Relaxed structures from a DFT study of these cases:
- MoO2Cl2 adsorbed on a full inhibitor layer of acetic acid (bound by AcOH + OH* → C2H3O2* + H2O; 3.4 per nm²) on amorphous WO3 with 4.1 OH per nm² (a model of tungsten's native oxide)
- the reaction O-H* + MoO2Cl2 → O-MoO2Cl* + HCl at a full inhibitor layer of acetic acid (bound by AcOH + OH* → C2H3O2* + H2O; 3.4 per nm²) on amorphous WO3 with 4.1 OH per nm² (a model of tungsten's native oxide)
- the reaction [C2H3O2]* + MoO2Cl2 → Cl* + [C2H3O2]MoO2Cl at a full inhibitor layer of acetic acid (bound by AcOH + OH* → C2H3O2* + H2O; 3.4 per nm²) on amorphous WO3 with 4.1 OH per nm² (a model of tungsten's native oxide)
- MoO2Cl2 adsorbed on a full inhibitor layer of acetic acid (bound by AcOH + OH* → C2H3O2* + H2O; 3.4 per nm²), less one molecule per cell, on amorphous WO3 with 4.1 OH per nm² (a model of tungsten's native oxide)
- the reaction O-H* + MoO2Cl2 → O-MoO2Cl* + HCl at a full inhibitor layer of acetic acid (bound by AcOH + OH* → C2H3O2* + H2O; 3.4 per nm²), less one molecule per cell, on amorphous WO3 with 4.1 OH per nm² (a model of tungsten's native oxide)
- the reaction [C2H3O2]* + MoO2Cl2 → Cl* + [C2H3O2]MoO2Cl at a full inhibitor layer of acetic acid (bound by AcOH + OH* → C2H3O2* + H2O; 3.4 per nm²), less one molecule per cell, on amorphous WO3 with 4.1 OH per nm² (a model of tungsten's native oxide)

They can include metastable forms and reference structures, such as a clean host or a free molecule. Learned potentials proposed many of the starting structures, and made any amorphous part.

A slab (C10Cl2H16MoO82W24), relaxed in r2SCAN+rVV10 with the first 41 atoms held:
135
Lattice="13 0 0 -6.5 11.2583 0 0 0 30" pbc="T T F"
O 9.265 6.312 6
O 4.03 7.802 6.834
O 5.083 1.396 6.901
O 6.802 7.093 6.995
W 8.525 6.497 7.505
O 9.619 2.319 7.848
W 5.19 7.299 7.954
O -4.59 11.031 8.09
O 8.461 4.839 8.161
O -3.351 7.589 8.39
W 5.209 1.922 8.495
O -0.436 8.037 8.541
O 4.078 3.421 8.591
O 6.772 2.964 8.651
O 0 2.267 8.779
O 4.562 5.848 8.786
O 1.914 5.646 9.039
W 8.707 3.062 9.056
O 5.324 8.605 9.173
O 6.236 0.538 9.312
O -2.498 9.727 9.434
O 3.776 1.086 9.534
O 7.17 6.813 9.628
W -1.751 8.041 9.59
W 3.143 4.679 9.686
W -3.952 10.958 9.659
O -5.116 9.355 10.006
O -2.032 6.262 10.066
O 8.383 1.628 10.191
O 9.856 3.882 10.182
O 2.038 3.284 10.321
W 0.402 2.379 10.408
O 1.269 0.734 10.642
W 6.707 8.163 10.662
O -0.513 4.042 10.75
W 7.045 0.512 11.014
O 11.819 1.503 11.228
O 2.555 7.682 11.188
O 1.342 10.29 11.179
O 3.686 5.254 11.291
O -0.996 8.367 11.286
O 5.704 9.825 11.296
W -1.935 4.943 11.442
O 5.261 7.304 11.635
O 5.393 0.165 11.767
O -3.486 10.37 11.779
O 9.255 5.757 11.99
O 7.741 7.865 12.198
W 5.13 11.223 12.204
W 3.574 7.032 12.373
O 7.203 1.744 12.49
O -1.012 6.109 12.461
O 3.248 1.654 12.59
O 3.478 10.947 12.665
O 0.606 2.74 12.815
O 10.593 3.74 12.763
W 3.877 0.123 12.956
W -0.713 8.136 13.161
O 1.008 8.633 13.282
W 8.768 6.786 13.369
O -2.713 7.705 13.425
O 2.309 6.012 13.481
O 3.579 8.414 13.597
O -1.33 9.685 13.652
O 6.091 11.189 13.674
O 4.619 5.78 13.999
O 7.225 5.861 14.015
O 1.409 11.235 14.241
O 5.301 0.931 14.257
W 6.827 1.841 14.327
O 2.641 3.433 14.431
W 2.362 9.747 14.416
O 8.656 2.822 14.464
W 0.725 3.155 14.507
O 6.152 3.439 14.477
O 9.649 5.422 14.545
O -3.707 10.878 14.523
O 10.931 1.78 14.738
W 10.189 3.679 14.676
O -0.854 4.05 14.724
O -0.542 7.231 14.878
O 8.202 8.176 14.858
W 3.04 5.166 15.008
O 3.897 10.451 15.335
O 0.419 1.685 15.448
W 6.032 5.495 15.384
W -4.701 9.791 15.609
W 11.723 0.449 15.689
O 1.247 4.719 15.735
O 1.667 9.061 15.804
O 4.435 4.6 16.083
O 5.884 7.008 16.142
H -1.182 9.406 16.127
O 6.641 10.388 16.079
O 7.265 1.445 16.213
H 0.627 5.457 16.19
O 2.847 6.651 16.188
C -0.488 7.371 16.186
O 10.263 3.76 16.55
O 7.157 4.676 16.655
C -1.086 8.569 16.813
O -0.001 6.475 16.874
O -3.874 9.58 17.074
H -2.075 8.279 17.173
O 11.376 0.904 17.285
C 6.637 1.521 17.36
Cl 2.695 1.828 17.374
O 5.516 2.034 17.41
C -2.347 4.669 17.514
O -2.808 5.775 17.5
C 2.926 6.657 17.566
H 4.175 8.379 17.576
H -0.492 8.846 17.681
H 2.487 8.691 17.946
H -0.516 3.69 17.955
C 7.557 4.731 17.981
H 7.761 6.849 18.064
C 3.307 7.992 18.111
O 2.714 5.662 18.197
H 8.414 0.795 18.265
C 7.357 0.891 18.5
O 8.052 3.755 18.463
C -1.387 4.087 18.483
C 7.328 6.04 18.651
H 6.255 6.212 18.739
H 0.425 11.157 18.663
H -1.863 3.238 18.977
Mo 4.108 2.549 19.092
O 5.046 3.952 19.144
H -1.077 4.837 19.203
H 3.512 7.896 19.174
H 7.209 1.465 19.409
H 7.776 6.008 19.64
O 4.862 1.354 20.007
Cl 2.344 3.098 20.421

A slab (C10H16O80W24), relaxed in r2SCAN+rVV10 with the first 41 atoms held:
130
Lattice="13 0 0 -6.5 11.2583 0 0 0 27.5" pbc="T T F"
O 9.265 6.312 6
O 4.03 7.802 6.834
O 5.083 1.396 6.901
O 6.802 7.093 6.995
W 8.525 6.497 7.505
O 9.619 2.319 7.848
W 5.19 7.299 7.954
O -4.59 11.031 8.09
O 8.461 4.839 8.161
O -3.351 7.589 8.39
W 5.209 1.922 8.495
O -0.436 8.037 8.541
O 4.078 3.421 8.591
O 6.772 2.964 8.651
O 0 2.267 8.779
O 4.562 5.848 8.786
O 1.914 5.646 9.039
W 8.707 3.062 9.056
O 5.324 8.605 9.173
O 6.236 0.538 9.312
O -2.498 9.727 9.434
O 3.776 1.086 9.534
O 7.17 6.813 9.628
W -1.751 8.041 9.59
W 3.143 4.679 9.686
W -3.952 10.958 9.659
O -5.116 9.355 10.006
O -2.032 6.262 10.066
O 8.383 1.628 10.191
O 9.856 3.882 10.182
O 2.038 3.284 10.321
W 0.402 2.379 10.407
O 1.269 0.734 10.642
W 6.707 8.163 10.662
O -0.513 4.042 10.75
W 7.045 0.512 11.014
O 11.819 1.503 11.228
O 2.555 7.682 11.188
O 1.342 10.29 11.179
O 3.686 5.254 11.291
O -0.996 8.367 11.286
O 5.699 9.819 11.314
W -1.935 4.939 11.443
O 5.263 7.298 11.637
O 5.38 0.16 11.744
O -3.485 10.364 11.772
O 9.26 5.771 11.993
O 7.742 7.872 12.21
W 5.111 11.227 12.203
O -1.006 6.108 12.449
W 3.575 7.041 12.375
O 3.227 1.665 12.542
O 7.232 1.691 12.5
O 3.459 10.964 12.677
O 0.594 2.711 12.827
O 10.591 3.74 12.765
W 3.873 0.149 12.934
W -0.702 8.145 13.149
O 1.019 8.664 13.272
W 8.787 6.804 13.373
O -2.685 7.704 13.422
O 2.308 6.006 13.479
O 3.578 8.424 13.592
O -1.326 9.681 13.658
O 6.063 11.229 13.677
O 4.61 5.803 14.024
O 7.255 5.868 14.037
O 5.28 0.952 14.2
W 6.799 1.883 14.336
O 1.399 11.25 14.332
O 2.627 3.42 14.422
O 6.12 3.493 14.36
W 2.336 9.748 14.428
O 8.64 2.853 14.457
W 0.715 3.132 14.518
O 9.671 5.437 14.544
O -3.732 10.907 14.498
W 10.182 3.69 14.684
O -0.856 4.039 14.728
O 10.916 1.793 14.795
O -0.465 7.17 14.832
O 8.267 8.164 14.895
W 3.006 5.156 15.014
W 6.02 5.486 15.348
O 3.889 10.447 15.351
O 0.443 1.675 15.498
W -4.695 9.808 15.595
W 11.717 0.438 15.703
O 1.242 4.682 15.761
O 1.649 9.034 15.807
O 6.624 10.356 16.034
O 4.399 4.576 16.064
C -0.607 7.235 16.133
H -1.406 9.224 16.085
O 7.028 1.616 16.2
H 0.565 5.415 16.217
O 2.812 6.644 16.196
O 5.912 6.97 16.172
O 10.222 3.8 16.56
O 7.019 4.551 16.671
C -1.356 8.352 16.728
O -0.154 6.326 16.841
H -2.361 7.975 16.931
C 6.792 0.635 17.129
O -3.885 9.714 17.079
O 5.727 0.09 17.182
O 11.401 0.862 17.316
H 8.808 0.049 17.418
O -3.221 5.813 17.423
H 4.04 8.509 17.416
C -2.708 4.74 17.564
C 2.926 6.691 17.561
H -0.921 8.628 17.686
C 7.967 0.408 18.016
C 7.079 4.364 18.023
H 2.406 8.676 18.048
C 3.297 8.046 18.064
O 2.742 5.714 18.233
H -0.93 4.007 18.431
H 8.274 1.358 18.453
O 7.918 3.643 18.488
H 5.051 4.797 18.511
H 6.128 6.182 18.568
C -1.954 4.233 18.738
C 6.054 5.118 18.801
H 1.218 10.941 18.787
H 10.592 3.301 19.074
H 3.662 7.958 19.084
H -1.951 4.976 19.529
H 6.21 4.948 19.862

A slab (C10Cl2H16MoO82W24), relaxed in r2SCAN+rVV10 with the first 41 atoms held:
135
Lattice="13 0 0 -6.5 11.2583 0 0 0 30" pbc="T T F"
O 9.265 6.312 6
O 4.03 7.802 6.834
O 5.083 1.396 6.901
O 6.802 7.093 6.995
W 8.525 6.497 7.505
O 9.619 2.319 7.848
W 5.19 7.299 7.954
O -4.59 11.031 8.09
O 8.461 4.839 8.161
O -3.351 7.589 8.39
W 5.209 1.922 8.495
O -0.436 8.037 8.541
O 4.078 3.421 8.591
O 6.772 2.964 8.651
O 0 2.267 8.779
O 4.562 5.848 8.786
O 1.914 5.646 9.039
W 8.707 3.062 9.056
O 5.324 8.605 9.173
O 6.236 0.538 9.312
O -2.498 9.727 9.434
O 3.776 1.086 9.534
O 7.17 6.813 9.628
W -1.751 8.041 9.59
W 3.143 4.679 9.686
W -3.952 10.958 9.659
O -5.116 9.355 10.006
O -2.032 6.262 10.066
O 8.383 1.628 10.191
O 9.856 3.882 10.182
O 2.038 3.284 10.321
W 0.402 2.379 10.408
O 1.269 0.734 10.642
W 6.707 8.163 10.662
O -0.513 4.042 10.75
W 7.045 0.512 11.014
O 11.819 1.503 11.228
O 2.555 7.682 11.188
O 1.342 10.29 11.179
O 3.686 5.254 11.291
O -0.996 8.367 11.286
O 5.697 9.819 11.303
W -1.934 4.946 11.443
O 5.259 7.302 11.625
O 5.388 0.128 11.748
O -3.484 10.312 11.754
O 9.252 5.726 12.02
O 7.728 7.836 12.215
W 5.119 11.225 12.203
O -1.006 6.114 12.439
W 3.584 7.062 12.369
O 3.215 1.592 12.534
O 7.214 1.71 12.495
O 3.46 10.973 12.66
O 10.652 3.748 12.806
W 3.869 0.081 12.927
O 0.496 2.58 12.89
W -0.683 8.139 13.161
O 1.03 8.706 13.228
W 8.782 6.78 13.393
O -2.712 7.698 13.4
O 2.192 6.164 13.48
O 3.608 8.443 13.577
O -1.332 9.661 13.688
O 6.063 11.182 13.68
O 2.547 3.589 13.907
O 4.559 5.737 13.97
O 7.231 5.853 14.096
O 5.273 0.94 14.187
O 7.905 0.027 14.297
W 6.781 1.861 14.339
O 6.1 3.477 14.412
W 2.327 9.773 14.384
O 8.649 2.877 14.473
O -3.752 10.84 14.473
W 0.731 3.069 14.554
O 9.688 5.433 14.573
W 10.201 3.67 14.692
O 10.962 1.808 14.769
O -0.726 4.078 14.793
W 2.909 5.12 14.821
O -0.445 7.173 14.794
O 8.245 8.131 14.922
O 3.873 10.468 15.327
W 5.969 5.444 15.365
O 0.455 1.596 15.523
W -4.728 9.786 15.603
W 11.72 0.424 15.704
O 1.639 9.064 15.759
O 1.663 4.269 16.001
O 4.284 4.558 16.052
O 2.77 6.697 16.084
O 5.775 6.946 16.143
C -0.639 7.191 16.127
H -1.579 9.094 16.116
O 6.581 10.311 16.052
O 7.043 1.561 16.195
H -2.637 7.674 16.333
O 10.282 3.744 16.561
C -1.678 8.125 16.597
Cl 3.393 1.728 16.66
O 6.952 4.581 16.71
O 0.001 6.429 16.822
O -0.55 10.974 16.84
C 6.848 0.483 17.032
O -3.923 9.7 17.088
O 11.364 0.85 17.307
C 2.914 6.75 17.354
H 3.698 8.718 17.383
C -2.544 4.595 17.636
O -3.07 5.671 17.621
H 8.846 0.322 17.71
H -1.644 8.243 17.676
Mo 3.095 3.675 17.827
C 3.085 8.071 18.008
C 7.844 0.436 18.134
C 7.261 4.59 18.065
O 2.929 5.722 18.077
H 2.098 8.527 18.105
H -0.701 3.817 18.307
H 7.313 6.69 18.343
O 7.851 3.66 18.523
H -0.027 6.734 18.467
H 7.842 1.388 18.666
C -1.709 3.99 18.697
H 5.753 5.95 18.706
O 1.766 3.302 18.781
O 4.431 3.593 18.845
C 6.832 5.818 18.789
H 1.116 10.868 18.802
H 10.882 3.013 18.958
H 3.511 7.938 18.998
H -1.66 4.648 19.559
Cl 0.069 7.08 19.744
H 7.116 5.726 19.833

A slab (C10ClH15MoO82W24), relaxed in r2SCAN+rVV10 with the first 41 atoms held:
133
Lattice="13 0 0 -6.5 11.2583 0 0 0 30" pbc="T T F"
O 9.265 6.312 6
O 4.03 7.802 6.834
O 5.083 1.396 6.901
O 6.802 7.093 6.995
W 8.525 6.497 7.505
O 9.619 2.319 7.848
W 5.19 7.299 7.954
O -4.59 11.031 8.09
O 8.461 4.839 8.161
O -3.351 7.589 8.39
W 5.209 1.922 8.495
O -0.436 8.037 8.541
O 4.078 3.421 8.591
O 6.772 2.964 8.651
O 0 2.267 8.779
O 4.562 5.848 8.786
O 1.914 5.646 9.039
W 8.707 3.062 9.056
O 5.324 8.605 9.173
O 6.236 0.538 9.312
O -2.498 9.727 9.434
O 3.776 1.086 9.534
O 7.17 6.813 9.628
W -1.751 8.041 9.59
W 3.143 4.679 9.686
W -3.952 10.958 9.659
O -5.116 9.355 10.006
O -2.032 6.262 10.066
O 8.383 1.628 10.191
O 9.856 3.882 10.182
O 2.038 3.284 10.321
W 0.402 2.379 10.408
O 1.269 0.734 10.642
W 6.707 8.163 10.662
O -0.513 4.042 10.75
W 7.045 0.512 11.014
O 11.819 1.503 11.228
O 2.555 7.682 11.188
O 1.342 10.29 11.179
O 3.686 5.254 11.291
O -0.996 8.367 11.286
O 5.692 9.818 11.302
W -1.932 4.95 11.441
O 5.258 7.3 11.624
O 5.388 0.131 11.749
O -3.484 10.314 11.752
O 9.25 5.721 12.017
O 7.724 7.834 12.216
W 5.117 11.225 12.199
O -1.004 6.114 12.436
W 3.584 7.065 12.37
O 7.216 1.707 12.498
O 3.214 1.587 12.559
O 3.455 10.983 12.655
O 10.656 3.747 12.808
W 3.873 0.072 12.93
O 0.493 2.564 12.883
W -0.676 8.145 13.17
O 1.037 8.724 13.219
W 8.785 6.777 13.389
O -2.717 7.706 13.38
O 2.194 6.187 13.5
O 3.621 8.455 13.57
O -1.331 9.666 13.698
O 6.06 11.182 13.677
O 2.524 3.62 13.883
O 4.551 5.735 13.972
O 7.227 5.85 14.093
O 5.279 0.935 14.191
O 7.912 0.033 14.307
W 6.785 1.856 14.342
O 6.104 3.473 14.417
W 2.334 9.777 14.372
O 8.656 2.878 14.473
W 0.734 3.059 14.543
O -3.748 10.82 14.474
O 9.695 5.438 14.568
W 10.206 3.671 14.686
O 10.974 1.817 14.777
O -0.709 4.082 14.79
W 2.908 5.127 14.831
O -0.457 7.189 14.781
O 8.252 8.117 14.931
O 3.879 10.477 15.323
W 5.972 5.443 15.366
O 0.47 1.585 15.517
W -4.721 9.772 15.608
W 11.731 0.423 15.7
O 1.658 9.056 15.746
O 1.697 4.209 16.02
O 6.586 10.301 16.045
O 4.286 4.559 16.05
O 2.719 6.664 16.122
O 5.772 6.947 16.139
C -0.627 7.166 16.148
O 7.051 1.571 16.201
H -1.53 9.09 16.189
H -2.626 7.691 16.314
Cl 3.441 1.683 16.622
O 10.286 3.765 16.557
C -1.664 8.103 16.623
O 6.959 4.587 16.713
O 0.013 6.399 16.808
O -0.463 10.962 16.906
C 6.924 0.497 17.048
O -3.919 9.692 17.096
O 11.386 0.846 17.307
C 2.769 6.688 17.401
H 8.955 0.36 17.626
C -2.477 4.635 17.601
H 3.428 8.698 17.561
O -3.085 5.665 17.655
H -1.653 8.167 17.706
Mo 3.075 3.607 17.797
H -0.516 3.996 18.025
C 7.976 0.479 18.098
C 7.261 4.607 18.068
O 2.824 5.649 18.102
C 2.786 8 18.096
H 1.773 8.405 18.071
H 7.293 6.715 18.309
O 7.839 3.677 18.541
C -1.468 4.106 18.547
H 7.997 1.442 18.608
H 5.751 5.958 18.715
O 1.784 3.17 18.778
O 4.431 3.594 18.795
C 6.834 5.844 18.779
H 1.292 10.924 18.795
H -1.769 3.11 18.877
H 3.109 7.865 19.125
H -1.349 4.783 19.388
H 7.14 5.772 19.818

A slab (C10H16O80W24), relaxed in r2SCAN+rVV10 with the first 41 atoms held:
130
Lattice="13 0 0 -6.5 11.2583 0 0 0 27.5" pbc="T T F"
O 9.265 6.312 6
O 4.03 7.802 6.834
O 5.083 1.396 6.901
O 6.802 7.093 6.995
W 8.525 6.497 7.505
O 9.619 2.319 7.848
W 5.19 7.299 7.954
O -4.59 11.031 8.09
O 8.461 4.839 8.161
O -3.351 7.589 8.39
W 5.209 1.922 8.495
O -0.436 8.037 8.541
O 4.078 3.421 8.591
O 6.772 2.964 8.651
O 0 2.267 8.779
O 4.562 5.848 8.786
O 1.914 5.646 9.039
W 8.707 3.062 9.056
O 5.324 8.605 9.173
O 6.236 0.538 9.312
O -2.498 9.727 9.434
O 3.776 1.086 9.534
O 7.17 6.813 9.628
W -1.751 8.041 9.59
W 3.143 4.679 9.686
W -3.952 10.958 9.659
O -5.116 9.355 10.006
O -2.032 6.262 10.066
O 8.383 1.628 10.191
O 9.856 3.882 10.182
O 2.038 3.284 10.321
W 0.402 2.379 10.407
O 1.269 0.734 10.642
W 6.707 8.163 10.662
O -0.513 4.042 10.75
W 7.045 0.512 11.014
O 11.819 1.503 11.228
O 2.555 7.682 11.188
O 1.342 10.29 11.179
O 3.686 5.254 11.291
O -0.996 8.367 11.286
O 5.694 9.82 11.297
W -1.937 4.935 11.447
O 5.276 7.301 11.642
O 5.386 0.171 11.754
O -3.481 10.382 11.777
O 9.255 5.764 12.021
O 7.769 7.912 12.206
W 5.11 11.222 12.198
O -1.012 6.105 12.448
W 3.576 7.037 12.375
O 3.234 1.685 12.538
O 7.252 1.694 12.499
O 3.456 10.962 12.663
O 10.58 3.747 12.783
W 3.873 0.169 12.939
O 0.596 2.725 12.879
W -0.714 8.15 13.152
O 1.008 8.676 13.259
W 8.758 6.82 13.369
O 2.308 5.998 13.467
O -2.683 7.681 13.464
O 3.568 8.414 13.593
O -1.344 9.683 13.664
O 6.065 11.197 13.67
O 4.614 5.804 13.993
O 7.21 5.936 13.988
O 5.29 0.984 14.195
W 6.828 1.882 14.333
O 1.398 11.257 14.336
O 6.173 3.507 14.366
W 2.322 9.743 14.42
O 8.671 2.833 14.487
O 2.628 3.405 14.465
O -3.741 10.945 14.499
W 0.708 3.132 14.571
O 9.633 5.435 14.614
W 10.2 3.71 14.706
O -0.869 4.062 14.72
O 10.941 1.792 14.782
O -0.414 7.159 14.817
O 8.267 8.193 14.918
W 3.026 5.158 14.999
W 6.019 5.465 15.349
O 3.889 10.431 15.313
O 0.446 1.636 15.495
W -4.706 9.848 15.597
W 11.701 0.424 15.692
O 1.25 4.736 15.724
O 1.649 9.025 15.8
O 4.444 4.56 16.048
C -0.688 7.171 16.099
O 6.605 10.346 16.051
O 7.05 1.619 16.213
H 0.58 5.426 16.223
O 2.872 6.639 16.178
O 5.892 6.928 16.213
H -2.622 7.89 16.198
H -1.405 9.171 16.228
O 7.257 4.656 16.537
O 10.283 3.699 16.619
C -1.646 8.175 16.592
O -0.19 6.328 16.847
O -0.656 11.122 16.909
C 6.723 0.654 17.118
O -3.903 9.759 17.087
O 11.312 0.802 17.303
H 9.356 6.078 17.269
O -0.614 3.5 17.401
H 4.025 8.555 17.386
C -1.789 3.54 17.628
C 2.99 6.691 17.555
H 7.905 7.025 17.569
H -1.684 8.18 17.677
C 7.67 4.926 17.821
C 8.487 6.172 17.922
C 3.318 8.061 18.05
H 8.615 0.612 18.068
H 2.401 8.653 18.059
O 2.836 5.71 18.22
C 7.565 0.746 18.345
O 7.382 4.182 18.712
H 7.462 1.748 18.766
H 9.716 2.783 18.943
C 10.582 3.442 18.973
H 8.794 6.338 18.951
H 3.713 7.983 19.059
H 0.764 11.25 19.066
H 10.228 4.428 19.279
H -1.678 3.087 19.684

A slab (C10Cl2H16MoO82W24), relaxed in r2SCAN+rVV10 with the first 41 atoms held:
135
Lattice="13 0 0 -6.5 11.2583 0 0 0 30" pbc="T T F"
O 9.265 6.312 6
O 4.03 7.802 6.834
O 5.083 1.396 6.901
O 6.802 7.093 6.995
W 8.525 6.497 7.505
O 9.619 2.319 7.848
W 5.19 7.299 7.954
O -4.59 11.031 8.09
O 8.461 4.839 8.161
O -3.351 7.589 8.39
W 5.209 1.922 8.495
O -0.436 8.037 8.541
O 4.078 3.421 8.591
O 6.772 2.964 8.651
O 0 2.267 8.779
O 4.562 5.848 8.786
O 1.914 5.646 9.039
W 8.707 3.062 9.056
O 5.324 8.605 9.173
O 6.236 0.538 9.312
O -2.498 9.727 9.434
O 3.776 1.086 9.534
O 7.17 6.813 9.628
W -1.751 8.041 9.59
W 3.143 4.679 9.686
W -3.952 10.958 9.659
O -5.116 9.355 10.006
O -2.032 6.262 10.066
O 8.383 1.628 10.191
O 9.856 3.882 10.182
O 2.038 3.284 10.321
W 0.402 2.379 10.408
O 1.269 0.734 10.642
W 6.707 8.163 10.662
O -0.513 4.042 10.75
W 7.045 0.512 11.014
O 11.819 1.503 11.228
O 2.555 7.682 11.188
O 1.342 10.29 11.179
O 3.686 5.254 11.291
O -0.996 8.367 11.286
O 5.693 9.821 11.291
W -1.935 4.937 11.445
O 5.268 7.299 11.64
O 5.385 0.166 11.749
O -3.483 10.38 11.773
O 9.252 5.765 12.004
O 7.749 7.887 12.212
W 5.116 11.219 12.2
O -1.012 6.105 12.449
W 3.574 7.036 12.373
O 3.23 1.688 12.525
O 7.231 1.706 12.499
O 3.462 10.953 12.665
O 10.585 3.742 12.773
W 3.87 0.173 12.932
O 0.611 2.715 12.871
W -0.705 8.157 13.149
O 1.016 8.668 13.249
W 8.779 6.81 13.37
O -2.687 7.699 13.436
O 2.314 5.998 13.491
O 3.575 8.407 13.595
O -1.334 9.688 13.664
O 6.079 11.179 13.665
O 4.612 5.786 13.997
O 7.232 5.911 14.035
O 5.271 0.99 14.188
W 6.811 1.884 14.34
O 1.394 11.254 14.316
O 6.173 3.511 14.428
W 2.328 9.749 14.412
O 8.669 2.827 14.492
O 2.636 3.407 14.487
O -3.75 10.949 14.487
W 0.715 3.115 14.566
O 9.654 5.438 14.574
O 10.948 1.778 14.739
W 10.202 3.695 14.694
O -0.857 4.044 14.722
O -0.437 7.168 14.818
O -4.726 8.198 14.907
W 3.008 5.162 15.03
O 3.884 10.433 15.316
W 5.988 5.547 15.352
O 0.45 1.621 15.492
W -4.715 9.851 15.583
W 11.7 0.428 15.687
O 1.235 4.706 15.743
O 1.645 9.024 15.782
O 4.437 4.617 16.084
O 5.851 7.06 16.115
C -0.739 7.151 16.093
H -1.632 9.085 16.112
O 6.592 10.335 16.052
O 7.033 1.576 16.206
H 0.564 5.396 16.217
O 2.793 6.624 16.219
H -2.715 7.699 16.377
O 10.305 3.71 16.576
C -1.73 8.119 16.598
O -0.237 6.305 16.836
Cl 7.416 4.646 16.936
O -0.556 11 16.891
C 6.796 0.562 17.091
O -3.91 9.774 17.073
O 11.307 0.816 17.291
O -0.668 3.481 17.505
C -1.793 3.868 17.614
C 2.743 6.625 17.608
H 3.666 8.553 17.625
H -1.637 8.238 17.673
H 8.739 0.554 17.937
H 1.972 8.522 18.097
H 6.267 8.614 18.072
O 2.559 5.61 18.209
C 2.92 7.988 18.183
C 7.701 0.644 18.272
H -2.899 5.454 18.491
H 7.606 1.625 18.742
C -2.421 4.52 18.791
O 5.224 3.524 18.883
H 0.964 11.117 18.984
O 5.404 6.327 19.108
C 6.671 8.374 19.057
H 7.71 8.678 19.132
H 9.785 3.881 19.183
H 3.198 7.887 19.228
C 6.515 6.921 19.296
H -1.668 4.702 19.552
O 7.469 6.189 19.716
H 6.072 8.917 19.791
Mo 6.162 4.462 19.903
O 7.567 3.548 20.098
Cl 5.169 4.546 21.919

A slab (C8ClH13O78W24), relaxed in r2SCAN+rVV10 with the first 41 atoms held:
124
Lattice="13 0 0 -6.5 11.2583 0 0 0 30" pbc="T T F"
O 9.265 6.312 6
O 4.03 7.802 6.834
O 5.083 1.396 6.901
O 6.802 7.093 6.995
W 8.525 6.497 7.505
O 9.619 2.319 7.848
W 5.19 7.299 7.954
O -4.59 11.031 8.09
O 8.461 4.839 8.161
O -3.351 7.589 8.39
W 5.209 1.922 8.495
O -0.436 8.037 8.541
O 4.078 3.421 8.591
O 6.772 2.964 8.651
O 0 2.267 8.779
O 4.562 5.848 8.786
O 1.914 5.646 9.039
W 8.707 3.062 9.056
O 5.324 8.605 9.173
O 6.236 0.538 9.312
O -2.498 9.727 9.434
O 3.776 1.086 9.534
O 7.17 6.813 9.628
W -1.751 8.041 9.59
W 3.143 4.679 9.686
W -3.952 10.958 9.659
O -5.116 9.355 10.006
O -2.032 6.262 10.066
O 8.383 1.628 10.191
O 9.856 3.882 10.182
O 2.038 3.284 10.321
W 0.402 2.379 10.408
O 1.269 0.734 10.642
W 6.707 8.163 10.662
O -0.513 4.042 10.75
W 7.045 0.512 11.014
O 11.819 1.503 11.228
O 2.555 7.682 11.188
O 1.342 10.29 11.179
O 3.686 5.254 11.291
O -0.996 8.367 11.286
O 5.695 9.821 11.293
W -1.935 4.939 11.444
O 5.269 7.3 11.638
O 5.387 0.166 11.753
O -3.481 10.378 11.772
O 9.254 5.764 12.01
O 7.75 7.885 12.213
W 5.116 11.22 12.2
O -1.011 6.105 12.449
W 3.576 7.036 12.373
O 3.229 1.683 12.529
O 7.229 1.713 12.497
O 3.462 10.952 12.663
O 10.588 3.741 12.774
W 3.868 0.168 12.936
O 0.6 2.717 12.876
W -0.705 8.154 13.151
O 1.016 8.668 13.251
W 8.777 6.812 13.375
O -2.686 7.697 13.44
O 2.31 5.997 13.478
O 3.575 8.406 13.596
O -1.334 9.686 13.665
O 6.078 11.183 13.666
O 4.615 5.771 13.988
O 7.237 5.906 14.044
O 5.273 0.986 14.194
W 6.813 1.882 14.336
O 1.394 11.255 14.31
O 6.172 3.505 14.434
W 2.329 9.75 14.411
O 8.67 2.83 14.489
O 2.628 3.407 14.475
O -3.753 10.943 14.488
W 0.711 3.121 14.569
O 9.658 5.438 14.579
O 10.953 1.784 14.737
W 10.204 3.696 14.689
O -0.856 4.058 14.728
O -0.432 7.168 14.82
O -4.728 8.195 14.908
W 3.009 5.162 15.014
O 3.884 10.44 15.312
W 5.992 5.548 15.363
O 0.45 1.629 15.497
W -4.72 9.848 15.589
W 11.7 0.432 15.69
O 1.247 4.708 15.757
O 1.647 9.034 15.788
O 4.424 4.616 16.079
O 5.827 7.07 16.095
C -0.731 7.154 16.097
H -1.614 9.093 16.117
O 6.591 10.348 16.055
O 7.054 1.579 16.209
H 0.578 5.401 16.228
O 2.819 6.657 16.172
H -2.707 7.713 16.364
O 10.299 3.708 16.581
C -1.721 8.124 16.597
O -0.227 6.311 16.841
O -0.492 10.982 16.905
Cl 7.348 4.658 16.987
C 6.837 0.569 17.094
O -3.905 9.778 17.073
O 11.293 0.829 17.288
H 4.015 8.549 17.384
O -0.666 3.486 17.499
C 2.917 6.72 17.55
C -1.8 3.851 17.609
H -1.638 8.24 17.673
H 8.775 0.608 17.962
C 3.281 8.082 18.04
H 2.383 8.702 18.031
O 2.721 5.75 18.221
C 7.733 0.685 18.284
H -2.871 5.432 18.532
H 7.611 1.672 18.731
C -2.428 4.474 18.807
H 1.001 11.167 19.007
H 3.658 7.998 19.055
H 9.76 3.836 19.16
H -1.682 4.606 19.584
